Relaxed surfaces of SrBa2AgAsTe2 (P63/mmc)

Miller indices refer to the conventional cell with roughly a = 4.7 Å, c = 24.9 Å. A slab's termination, or an adsorbate's site, needn't be the most stable one. Unless it was free, the lattice is the bulk crystal's, which may come from another functional.

A (1 1 -2 12) slab (14 Ag, 14 As, 28 Ba, 14 Sr and 28 Te atoms), relaxed in r2SCAN+rVV10:
98
Lattice="8.1571 0 0 0 37.6958 0 0 0 25.3922" pbc="T T F"
Te 3.013 1.403 7.796
Te 5.145 20.251 7.796
Te 2.647 14.164 7.977
Te 5.51 33.012 7.977
Ba 1.647 4.491 8.058
Sr 3.763 17.251 8.087
Ba 6.51 23.339 8.058
Sr 4.394 36.099 8.087
Ba 1.322 10.952 8.234
Ba 6.835 29.8 8.234
As 0.206 7.816 8.282
As 7.951 26.664 8.282
Ag 2.685 7.444 8.566
Ag 5.472 26.292 8.566
Te 1.134 18.416 9.412
Te 7.024 37.264 9.412
Ba 5.611 2.711 9.541
Ba 2.546 21.559 9.541
Ag 7.046 5.924 9.584
Sr 0.052 15.276 9.582
Ag 1.111 24.772 9.584
Sr 8.105 34.124 9.582
As 4.348 5.87 9.714
Ba 5.644 9.049 9.671
Te 6.805 12.293 9.657
As 3.809 24.717 9.714
Ba 2.513 27.897 9.671
Te 1.352 31.141 9.657
Te 5.341 16.594 10.809
Te 2.816 35.442 10.809
Ba 1.576 0.95 10.916
Ba 6.581 19.798 10.916
Sr 4.053 13.538 10.952
Sr 4.104 32.386 10.952
As 0.206 4.094 11.112
As 7.951 22.941 11.112
Ag 2.893 4.153 11.221
Ag 5.264 23.001 11.221
Te 2.814 10.492 11.256
Te 5.343 29.34 11.256
Ba 1.426 7.367 11.498
Ba 6.731 26.215 11.498
Te 1.369 14.789 12.522
Ba 2.555 18.007 12.541
Te 6.789 33.637 12.522
Ba 5.602 36.855 12.541
As 4.302 2.363 12.696
Ag 7.035 2.363 12.696
Sr 0 11.787 12.696
Ag 1.122 21.211 12.696
As 3.856 21.211 12.696
Sr 0 30.635 12.696
Ba 5.602 5.568 12.851
Te 6.789 8.785 12.87
Ba 2.555 24.416 12.851
Te 1.369 27.633 12.87
Ba 6.731 16.207 13.894
Ba 1.426 35.055 13.894
Te 5.343 13.083 14.136
Te 2.814 31.931 14.136
Ag 2.893 0.574 14.171
Ag 5.264 19.422 14.171
As 0.206 0.633 14.281
As 7.951 19.481 14.281
Sr 4.104 10.037 14.44
Sr 4.053 28.884 14.44
Ba 1.576 3.777 14.476
Ba 6.581 22.624 14.476
Te 2.816 6.98 14.583
Te 5.341 25.828 14.583
Te 1.352 11.281 15.735
Ba 2.513 14.526 15.721
As 3.809 17.705 15.678
Te 6.805 30.129 15.735
Ba 5.644 33.374 15.721
As 4.348 36.553 15.678
Sr 8.105 8.298 15.81
Ag 1.111 17.65 15.808
Sr 0.052 27.146 15.81
Ag 7.046 36.498 15.808
Ba 5.611 2.016 15.851
Ba 2.546 20.864 15.851
Te 7.024 5.158 15.98
Te 1.134 24.006 15.98
Ag 5.472 16.13 16.826
Ag 2.685 34.978 16.826
As 7.951 15.758 17.11
As 0.206 34.606 17.11
Ba 6.835 12.622 17.159
Ba 1.322 31.47 17.159
Ba 1.647 0.236 17.334
Sr 4.394 6.324 17.306
Ba 6.51 19.084 17.334
Sr 3.763 25.172 17.306
Te 5.51 9.41 17.415
Te 2.647 28.258 17.415
Te 3.013 3.324 17.596
Te 5.145 22.172 17.596

A (10-12) slab (6 Ag, 6 As, 12 Ba, 6 Sr and 12 Te atoms), relaxed in r2SCAN+rVV10 with the first 24 atoms held:
42
Lattice="4.7095 0 0 0 26.2497 0 0 0 31.2342" pbc="T T F"
Te 2.355 7.077 12.436
Ag 2.355 15.674 12.387
Ba 0 4.636 13.069
Te 0 23.849 13.629
As 2.355 2.126 13.679
As 0 15.251 13.679
Te 2.355 19.779 13.729
Ba 2.355 12.742 14.289
Te 0 10.301 14.921
Ag 0 1.704 14.971
Sr 2.355 8.055 15.617
Sr 0 21.18 15.617
Ba 2.355 25.444 15.581
Ba 2.355 16.916 15.653
Te 0 5.809 16.313
Ag 0 14.406 16.263
Ba 2.355 3.368 16.945
Te 2.355 22.581 17.506
As 0 0.859 17.555
As 2.355 13.984 17.555
Te 0 18.511 17.605
Ba 0 11.474 18.165
Ag 2.355 0.437 18.848
Te 2.355 9.034 18.798
Ba 2.355 19.391 8.252
Ag 0 16.823 8.837
As 2.355 16.555 9.813
Te 0 21.126 9.798
Ba 0 13.88 10.507
Te 2.355 11.511 10.924
Sr 0 9.299 11.86
Ba 0 18.194 11.907
Sr 2.355 22.473 11.889
Sr 2.355 19.887 19.345
Ba 0 24.166 19.328
Sr 0 6.811 19.374
Te 2.355 4.599 20.31
Ba 0 2.23 20.727
Te 0 21.234 21.437
As 2.355 25.805 21.421
Ag 0 25.537 22.397
Ba 2.355 22.969 22.982

A (10-14) slab (6 Ag, 6 As, 12 Ba, 6 Sr and 12 Te atoms), relaxed in r2SCAN+rVV10 with the first 14 atoms held:
42
Lattice="4.7095 0 0 0 29.8104 0 0 0 27.0029" pbc="T T F"
Te 0 19.512 12.276
Ag 0 9.709 12.364
Ba 2.355 12.291 12.427
Te 2.355 3.863 13.414
Ba 0 6.384 13.438
Sr 0 1.513 13.501
As 2.355 8.965 13.501
Sr 0 16.418 13.501
As 2.355 23.871 13.501
Ba 0 26.452 13.565
Te 2.355 28.973 13.589
Ba 2.355 20.545 14.576
Ag 0 23.127 14.639
Te 0 13.324 14.727
Te 0 17.713 8.007
Ba 0 14.647 9.042
Ag 2.355 11.636 9.211
Te 0 6.04 9.874
Ba 2.355 8.427 10.045
Sr 2.355 18.443 9.984
Te 0 1.363 10.092
As 0 11.234 10.05
Ba 2.355 28.601 10.105
Sr 2.355 3.653 10.179
As 0 26.152 10.308
Ag 2.355 25.423 11.156
Te 2.355 15.479 11.345
Ba 0 22.996 11.254
Ba 0 9.84 15.748
Te 2.355 17.357 15.658
Ag 2.355 7.413 15.846
As 0 6.684 16.695
Sr 2.355 29.183 16.824
Te 0 1.663 16.911
Ba 2.355 4.236 16.898
Sr 2.355 14.393 17.019
As 0 21.602 16.953
Ba 2.355 24.409 16.958
Te 0 26.796 17.129
Ag 2.355 21.2 17.792
Ba 0 18.189 17.961
Te 0 15.123 18.996

A (21-30) slab (14 Ag, 14 As, 28 Ba, 14 Sr and 28 Te atoms), relaxed in r2SCAN+rVV10 with the first 42 atoms held:
98
Lattice="12.4602 0 0 0 24.9501 0 0 0 29.1601" pbc="T T F"
Ba 0 4.042 12.525
Ba 0 8.433 12.525
Te 0 14.394 12.525
Ag 0 18.713 12.525
Te 0 23.031 12.525
Sr 2.67 0 13.039
As 2.67 6.238 13.039
Sr 2.67 12.475 13.039
As 2.67 18.713 13.039
Te 5.34 1.919 13.552
Ag 5.34 6.238 13.552
Te 5.34 10.556 13.552
Ba 5.34 16.517 13.552
Ba 5.34 20.908 13.552
Ba 8.01 4.042 14.066
Ba 8.01 8.433 14.066
Te 8.01 14.394 14.066
Ag 8.01 18.713 14.066
Te 8.01 23.031 14.066
Sr 10.68 0 14.58
As 10.68 6.238 14.58
Sr 10.68 12.475 14.58
As 10.68 18.713 14.58
Te 0.89 1.919 15.094
Ag 0.89 6.238 15.094
Te 0.89 10.556 15.094
Ba 0.89 16.517 15.094
Ba 0.89 20.908 15.094
Ba 3.56 4.042 15.608
Ba 3.56 8.433 15.608
Te 3.56 14.394 15.608
Ag 3.56 18.713 15.608
Te 3.56 23.031 15.608
Sr 6.23 0 16.122
As 6.23 6.238 16.122
Sr 6.23 12.475 16.122
As 6.23 18.713 16.122
Te 8.9 1.919 16.635
Ag 8.9 6.238 16.635
Te 8.9 10.556 16.635
Ba 8.9 16.517 16.635
Ba 8.9 20.908 16.635
Ag 1.265 18.713 8.367
As 3.819 18.713 8.523
Ba 6.244 16.443 9.016
Ba 6.244 20.982 9.016
Te 8.953 14.303 9.368
Te 8.953 23.122 9.368
Ag 9.162 18.713 9.799
As 11.705 18.713 10.004
Sr 11.491 0.107 10.177
Sr 11.491 12.368 10.177
Te 1.718 1.963 10.447
Te 1.718 10.512 10.447
Ba 1.887 16.509 10.549
Ba 1.887 20.916 10.549
Te 4.498 14.354 10.956
Ag 4.463 18.713 11.041
Te 4.498 23.071 10.956
Ba 4.353 4.046 11.122
Ba 4.353 8.43 11.122
As 6.881 6.238 11.488
Sr 7.203 12.576 11.53
As 7.128 18.713 11.452
Sr 7.203 24.849 11.53
Ba 9.829 16.424 11.939
Ba 9.829 21.002 11.939
Te 9.731 1.978 12.01
Te 9.731 10.497 12.01
Ag 9.341 6.238 12.248
Ag 12.019 18.713 16.912
Te 11.629 14.453 17.15
Te 11.629 22.972 17.15
Ba 11.531 3.949 17.222
Ba 11.531 8.527 17.222
Sr 1.697 0.101 17.63
Sr 1.697 12.374 17.63
As 1.772 6.238 17.708
As 2.02 18.713 17.672
Ba 4.547 16.521 18.038
Ba 4.547 20.905 18.038
Ag 4.437 6.238 18.119
Te 4.402 1.879 18.204
Te 4.402 10.596 18.204
Ba 7.013 4.034 18.612
Ba 7.013 8.441 18.612
Te 7.182 14.438 18.713
Te 7.182 22.987 18.713
Sr 9.87 12.582 18.983
Sr 9.87 24.843 18.983
As 9.655 6.238 19.156
Ag 12.198 6.238 19.362
Te 12.407 1.828 19.793
Te 12.407 10.647 19.793
Ba 2.656 3.968 20.144
Ba 2.656 8.507 20.144
As 5.081 6.238 20.637
Ag 7.636 6.238 20.793
